Relaxed structures: Pbcn AlTaO4(010) on P212121 As2O5(110)

4 cells of AlTaO4(010) on 1 of As2O5(110), with [100] along [001]; the film is strained by +1.7% and −3.0% in the plane and +0.9% along its normal. The learned potential PET-MAD placed the film on the substrate, for up to three pairs of terminations. DFT then relaxed up to 6 Å on each side of the interface, with the rest of the substrate held and the rest of the film rigid, and the same atoms of each slab alone.

The interface (32 Al, 40 As, 228 O and 32 Ta atoms), relaxed in r2SCAN+rVV10:
332
Lattice="8.6553 0 0 0 9.6615 0 0 0 57.6" pbc="T T F"
As 5.027 3.077 7.139
O 4.504 1.377 7.348
O 1.196 4.072 7.295
O 7.207 9.406 7.438
O 2.134 1.734 8.281
O 6.436 3.095 8.289
O 3.886 3.859 8.254
As 2.171 3.48 8.416
O 4.54 8.834 8.498
As 3.484 0.615 8.58
O 8.64 6.269 8.561
O 1.417 6.356 8.717
As 6.296 8.984 8.688
O 2.105 9.096 8.698
O 6.478 7.388 9.309
As 1.75 7.778 9.714
As 6.751 3.48 9.911
O 6.401 0.535 9.954
O 3.821 1.266 10.12
O 8.39 3.088 10.078
O 2.134 3.974 10.069
O 6.548 5.15 10.167
As 7.805 6.527 10.194
O 0.22 8.078 10.334
O 2.932 7.307 10.808
O 5.683 2.778 11.01
O 0.345 5.558 11.146
As 5.22 0.954 11.239
As 0.849 3.838 11.354
O 4.782 8.909 11.501
O 1.446 2.078 11.555
O 7.186 7.247 11.724
O 2.224 9.386 12.209
O 6.615 0.807 12.396
As 3.501 8.086 12.445
O 2.156 4.392 12.544
O 4.537 6.582 12.538
O 4.162 1.667 12.569
As 2.481 1.356 12.661
O 8.301 3.447 12.654
As 6.199 6.658 12.925
O 2.111 7.181 13.309
O 6.438 5.05 13.357
As 1.872 5.573 13.741
As 6.784 1.234 14.01
O 3.959 8.81 13.999
O 0.206 5.641 14.119
O 6.478 7.888 14.076
O 8.449 0.879 14.156
O 2.217 1.84 14.243
As 7.803 4.154 14.23
O 6.505 2.867 14.424
O 2.88 5.011 14.973
O 5.776 0.5 15.148
O 0.368 3.299 15.242
As 5.18 8.419 15.264
As 0.852 1.588 15.468
O 4.696 6.708 15.491
O 1.448 9.507 15.584
O 7.207 4.996 15.76
O 2.177 7.14 16.308
As 3.476 5.853 16.503
O 6.545 8.167 16.49
O 4.534 4.366 16.614
O 4.122 9.128 16.576
O 8.287 1.197 16.734
O 2.151 2.118 16.656
As 2.456 8.773 16.723
As 6.199 4.434 16.992
O 6.438 2.826 17.424
O 2.111 4.957 17.376
As 1.872 3.349 17.808
O 6.478 5.665 18.143
O 3.959 6.586 18.066
As 6.784 8.671 18.077
O 0.206 3.418 18.186
O 8.449 8.316 18.223
As 7.803 1.93 18.297
O 2.217 9.277 18.31
O 6.505 0.643 18.491
O 2.88 2.787 19.04
O 5.776 7.938 19.215
O 0.368 1.075 19.308
As 5.18 6.195 19.331
As 0.852 9.026 19.535
O 4.696 4.484 19.558
O 1.448 7.283 19.651
O 7.207 2.773 19.826
O 2.177 4.916 20.375
As 3.476 3.629 20.57
O 6.545 5.943 20.557
O 4.122 6.904 20.643
O 4.534 2.142 20.681
O 2.151 9.556 20.723
As 2.456 6.55 20.79
O 8.287 8.635 20.801
As 6.199 2.21 21.059
O 2.111 2.734 21.443
O 6.438 0.602 21.49
As 1.866 1.121 21.901
O 3.969 4.455 22.06
As 6.856 6.419 22.123
O 8.533 6.09 22.229
O 0.192 1.19 22.256
O 6.443 3.392 22.262
O 2.308 7.006 22.404
As 7.784 9.363 22.364
O 6.533 8.029 22.569
O 2.803 0.556 23.209
O 5.885 5.669 23.283
O 0.429 8.544 23.3
As 5.078 4.03 23.38
O 4.48 2.382 23.559
As 0.931 6.83 23.552
O 7.102 0.485 23.906
O 1.388 5.159 23.995
O 1.895 2.777 24.166
O 3.975 4.904 24.556
O 8.112 6.552 24.65
As 3.264 1.631 24.668
O 6.286 3.603 24.774
O 2.064 7.468 24.85
As 2.466 4.196 25.014
O 4.504 0.425 25.213
As 6.239 0.479 25.356
O 2.029 0.639 25.702
O 3.387 2.846 25.994
As 7.44 7.334 25.97
O 6.131 8.432 25.982
As 1.641 8.693 25.959
O 8.582 8.746 26.063
As 6.66 4.38 26.195
O 8.401 4.378 26.226
O 6.177 6.027 26.156
O 6.926 1.466 26.426
O 2.092 4.975 26.636
O 2.212 8.067 27.377
As 0.627 5.221 27.528
O 8.224 6.724 27.518
O 6.205 3.723 27.638
O 8.6 4.196 28.785
O 1.591 6.01 28.843
O 1.75 1.426 28.883
O 4.071 8.969 28.95
O 6.027 1.365 28.969
Al 7.021 2.842 28.981
O 3.912 4.16 28.959
O 5.991 6.316 28.975
Al 2.783 7.717 29.005
O 8.276 9.041 28.956
Al 2.898 2.736 29.232
Al 7.284 7.55 29.183
Ta 5.057 0.323 30.1
Ta 0.669 0.429 30.065
Ta 4.978 5.219 30.077
O 8.109 2.015 30.311
O 3.64 6.713 30.333
O 6.303 3.733 30.393
O 1.875 8.482 30.381
O 3.833 1.88 30.491
O 1.903 3.593 30.488
Ta 0.762 5.169 30.517
O 8.184 6.697 30.467
O 6.283 8.45 30.46
O 1.663 1.195 31.836
O 4.027 4.355 31.844
O 5.972 6.057 31.828
O 8.355 9.223 31.834
O 6.024 1.158 31.888
O 8.361 4.382 31.905
O 1.713 5.979 31.93
O 4.058 9.211 31.886
Ta 7.132 2.701 32.023
Ta 2.912 7.704 32.025
Ta 2.883 2.746 32.123
Ta 7.172 7.634 32.094
Al 0.685 0.363 33.199
Al 5.019 5.196 33.193
Al 5.038 0.356 33.264
O 8.331 1.962 33.311
O 6.036 3.607 33.3
Al 0.691 5.186 33.339
O 3.998 6.789 33.305
O 8.346 6.761 33.34
O 1.706 8.433 33.303
O 4.025 1.916 33.372
O 1.71 3.611 33.359
O 6.039 8.445 33.37
O 1.703 1.18 34.638
O 6.031 1.18 34.638
O 4.014 4.366 34.637
O 8.341 4.366 34.637
O 1.703 6.011 34.638
O 6.031 6.011 34.638
O 4.014 9.197 34.637
O 8.341 9.197 34.637
Al 0.695 2.773 34.716
Al 5.023 2.773 34.716
Al 0.695 7.604 34.716
Al 5.023 7.604 34.716
Ta 2.859 0.356 35.913
Ta 7.187 0.356 35.913
Ta 2.859 5.186 35.913
Ta 7.187 5.186 35.913
O 4.036 1.958 36.105
O 8.364 1.958 36.105
O 1.683 3.584 36.104
O 6.011 3.584 36.104
O 4.036 6.789 36.105
O 8.364 6.789 36.105
O 1.683 8.415 36.104
O 6.011 8.415 36.104
O 1.869 1.168 37.548
O 6.196 1.168 37.548
O 3.845 4.375 37.546
O 8.172 4.375 37.546
O 1.869 5.999 37.548
O 6.196 5.999 37.548
O 3.845 9.206 37.546
O 8.172 9.206 37.546
Ta 0.692 2.769 37.738
Ta 5.02 2.769 37.738
Ta 0.692 7.6 37.738
Ta 5.02 7.6 37.738
Al 2.857 0.356 38.935
Al 7.185 0.356 38.935
Al 2.857 5.186 38.935
Al 7.185 5.186 38.935
O 3.868 1.946 39.015
O 8.196 1.946 39.015
O 1.851 3.592 39.012
O 6.178 3.592 39.012
O 3.868 6.777 39.015
O 8.196 6.777 39.015
O 1.851 8.423 39.012
O 6.178 8.423 39.012
O 1.849 1.178 40.315
O 6.177 1.178 40.315
O 3.867 4.362 40.315
O 8.195 4.362 40.315
O 1.849 6.009 40.315
O 6.177 6.009 40.315
O 3.867 9.193 40.315
O 8.195 9.193 40.315
Al 2.858 2.77 40.395
Al 7.186 2.77 40.395
Al 2.858 7.601 40.395
Al 7.186 7.601 40.395
Ta 0.693 0.356 41.591
Ta 5.02 0.356 41.591
Ta 0.693 5.187 41.591
Ta 5.02 5.187 41.591
O 3.846 1.959 41.784
O 8.174 1.959 41.784
O 1.87 3.585 41.782
O 6.198 3.585 41.782
O 3.846 6.79 41.784
O 8.174 6.79 41.784
O 1.87 8.416 41.782
O 6.198 8.416 41.782
O 1.686 1.167 43.225
O 6.013 1.167 43.225
O 4.036 4.375 43.224
O 8.363 4.375 43.224
O 1.686 5.997 43.225
O 6.013 5.997 43.225
O 4.036 9.206 43.224
O 8.363 9.206 43.224
Ta 2.859 2.773 43.417
Ta 7.187 2.773 43.417
Ta 2.859 7.604 43.417
Ta 7.187 7.604 43.417
Al 0.696 0.357 44.612
Al 5.024 0.357 44.612
Al 0.696 5.188 44.612
Al 5.024 5.188 44.612
O 4.012 1.949 44.694
O 8.34 1.949 44.694
O 1.704 3.597 44.693
O 6.032 3.597 44.693
O 4.012 6.78 44.694
O 8.34 6.78 44.694
O 1.704 8.427 44.693
O 6.032 8.427 44.693
O 1.707 1.198 45.982
O 6.035 1.198 45.982
O 4.01 4.348 45.981
O 8.337 4.348 45.981
O 1.707 6.029 45.982
O 6.035 6.029 45.982
O 4.01 9.179 45.981
O 8.337 9.179 45.981
Al 0.694 2.773 46.113
Al 5.022 2.773 46.113
Al 0.694 7.603 46.113
Al 5.022 7.603 46.113
Ta 2.857 0.354 47.209
Ta 7.185 0.354 47.209
Ta 2.857 5.184 47.209
Ta 7.185 5.184 47.209
O 4.048 1.929 47.498
O 8.376 1.929 47.498
O 1.669 3.616 47.495
O 5.997 3.616 47.495
O 4.048 6.76 47.498
O 8.376 6.76 47.498
O 1.669 8.446 47.495
O 5.997 8.446 47.495
O 1.904 1.253 48.887
O 6.232 1.253 48.887
O 3.808 4.29 48.885
O 8.136 4.29 48.885
O 1.904 6.084 48.887
O 6.232 6.084 48.887
O 3.808 9.12 48.885
O 8.136 9.12 48.885
Ta 0.688 2.766 49.24
Ta 5.016 2.766 49.24
Ta 0.688 7.597 49.24
Ta 5.016 7.597 49.24
Al 2.854 0.352 50.074
Al 7.181 0.352 50.074
Al 2.854 5.182 50.074
Al 7.181 5.182 50.074
O 3.992 1.696 50.438
O 8.32 1.696 50.438
O 1.714 3.839 50.434
O 6.042 3.839 50.434
O 3.992 6.527 50.438
O 8.32 6.527 50.438
O 1.714 8.67 50.434
O 6.042 8.67 50.434

The strained slab of Pbcn AlTaO4(010) alone (32 Al, 128 O and 32 Ta atoms), relaxed in r2SCAN+rVV10:
192
Lattice="8.6553 0 0 0 9.6615 0 0 0 34.56" pbc="T T F"
O 1.714 1.425 6.514
O 6.041 1.425 6.514
O 3.985 4.109 6.514
O 8.312 4.109 6.514
O 1.714 6.256 6.514
O 6.042 6.256 6.514
O 3.984 8.94 6.513
O 8.313 8.94 6.513
Al 2.849 2.767 6.878
Al 7.176 2.767 6.878
Al 2.849 7.598 6.878
Al 7.177 7.598 6.878
Ta 0.685 0.352 7.703
Ta 5.012 0.351 7.703
Ta 0.685 5.182 7.703
Ta 5.013 5.183 7.703
O 3.803 1.874 8.072
O 8.13 1.874 8.072
O 1.897 3.662 8.072
O 6.225 3.662 8.072
O 3.803 6.705 8.072
O 8.13 6.705 8.072
O 1.897 8.493 8.072
O 6.225 8.493 8.072
O 1.662 1.192 9.451
O 5.99 1.192 9.451
O 4.039 4.345 9.45
O 8.366 4.345 9.45
O 1.662 6.023 9.451
O 5.99 6.023 9.451
O 4.039 9.175 9.45
O 8.367 9.176 9.45
Ta 2.85 2.768 9.737
Ta 7.178 2.767 9.737
Ta 2.85 7.598 9.737
Ta 7.178 7.599 9.737
Al 0.687 0.353 10.828
Al 5.014 0.353 10.828
Al 0.687 5.184 10.828
Al 5.015 5.184 10.828
O 4.002 1.926 10.97
O 8.33 1.926 10.97
O 1.699 3.611 10.97
O 6.027 3.611 10.97
O 4.002 6.757 10.97
O 8.33 6.757 10.97
O 1.699 8.442 10.97
O 6.027 8.442 10.97
O 1.695 1.176 12.253
O 6.023 1.176 12.253
Al 0.687 2.769 12.331
Al 5.015 2.769 12.331
O 4.006 4.362 12.252
O 8.333 4.362 12.252
O 1.695 6.007 12.253
O 6.023 6.007 12.253
Al 0.687 7.6 12.331
Al 5.015 7.6 12.331
O 4.006 9.192 12.252
O 8.333 9.192 12.252
Ta 2.851 0.351 13.528
Ta 7.178 0.351 13.528
Ta 2.851 5.182 13.528
Ta 7.178 5.182 13.528
O 4.028 1.954 13.72
O 8.355 1.954 13.72
O 1.675 3.58 13.719
O 6.003 3.58 13.719
O 4.028 6.785 13.72
O 8.355 6.785 13.72
O 1.675 8.411 13.719
O 6.003 8.411 13.719
O 1.861 1.164 15.163
O 6.188 1.164 15.163
O 3.837 4.371 15.161
O 8.164 4.371 15.161
O 1.861 5.994 15.163
O 6.188 5.994 15.163
O 3.837 9.202 15.161
O 8.164 9.202 15.161
Ta 0.684 2.765 15.353
Ta 5.012 2.765 15.353
Ta 0.684 7.596 15.353
Ta 5.012 7.596 15.353
Al 2.849 0.351 16.55
Al 7.177 0.351 16.55
O 3.86 1.942 16.63
O 8.187 1.942 16.63
O 1.842 3.588 16.627
O 6.17 3.588 16.627
Al 2.849 5.182 16.55
Al 7.177 5.182 16.55
O 3.86 6.773 16.63
O 8.187 6.773 16.63
O 1.842 8.419 16.627
O 6.17 8.419 16.627
O 1.841 1.174 17.93
O 6.168 1.174 17.93
O 3.859 4.358 17.93
O 8.187 4.358 17.93
O 1.841 6.005 17.93
O 6.168 6.005 17.93
O 3.859 9.188 17.93
O 8.187 9.188 17.93
Al 2.85 2.766 18.01
Al 7.177 2.766 18.01
Al 2.85 7.596 18.01
Al 7.177 7.596 18.01
Ta 0.684 0.352 19.206
Ta 5.012 0.352 19.206
Ta 0.684 5.182 19.206
Ta 5.012 5.182 19.206
O 3.838 1.955 19.399
O 8.165 1.955 19.399
O 1.862 3.581 19.397
O 6.189 3.581 19.397
O 3.838 6.785 19.399
O 8.165 6.785 19.399
O 1.862 8.412 19.397
O 6.189 8.412 19.397
O 1.678 1.162 20.84
O 6.005 1.162 20.84
O 4.027 4.371 20.839
O 8.355 4.371 20.839
O 1.678 5.993 20.84
O 6.005 5.993 20.84
O 4.027 9.202 20.839
O 8.355 9.202 20.839
Ta 2.851 2.769 21.032
Ta 7.179 2.769 21.032
Ta 2.851 7.599 21.032
Ta 7.179 7.599 21.032
Al 0.688 0.353 22.227
Al 5.015 0.353 22.227
Al 0.688 5.184 22.227
Al 5.015 5.184 22.227
O 4.004 1.945 22.309
O 8.331 1.945 22.309
O 1.696 3.592 22.308
O 6.024 3.592 22.308
O 4.004 6.776 22.309
O 8.331 6.776 22.309
O 1.696 8.423 22.308
O 6.024 8.423 22.308
O 1.699 1.194 23.597
O 6.027 1.194 23.597
O 4.001 4.344 23.596
O 8.329 4.344 23.596
O 1.699 6.025 23.597
O 6.027 6.025 23.597
O 4.001 9.175 23.596
O 8.329 9.175 23.596
Al 0.686 2.768 23.728
Al 5.014 2.768 23.728
Al 0.686 7.599 23.728
Al 5.014 7.599 23.728
Ta 2.849 0.349 24.824
Ta 7.176 0.349 24.824
Ta 2.849 5.18 24.824
Ta 7.176 5.18 24.824
O 4.04 1.925 25.113
O 8.368 1.925 25.113
O 1.661 3.611 25.11
O 5.989 3.611 25.11
O 4.04 6.756 25.113
O 8.368 6.756 25.113
O 1.661 8.442 25.11
O 5.989 8.442 25.11
O 1.896 1.249 26.502
O 6.223 1.249 26.502
O 3.8 4.285 26.499
O 8.128 4.285 26.499
O 1.896 6.08 26.502
O 6.223 6.08 26.502
O 3.8 9.116 26.499
O 8.128 9.116 26.499
Ta 0.68 2.762 26.855
Ta 5.007 2.762 26.855
Ta 0.68 7.592 26.855
Ta 5.007 7.592 26.855
Al 2.846 0.347 27.689
Al 7.173 0.347 27.689
Al 2.846 5.178 27.689
Al 7.173 5.178 27.689
O 1.706 3.835 28.049
O 6.034 3.835 28.049
O 1.706 8.666 28.049
O 6.034 8.666 28.049
O 3.984 1.692 28.053
O 8.311 1.692 28.053
O 3.984 6.523 28.053
O 8.311 6.523 28.053
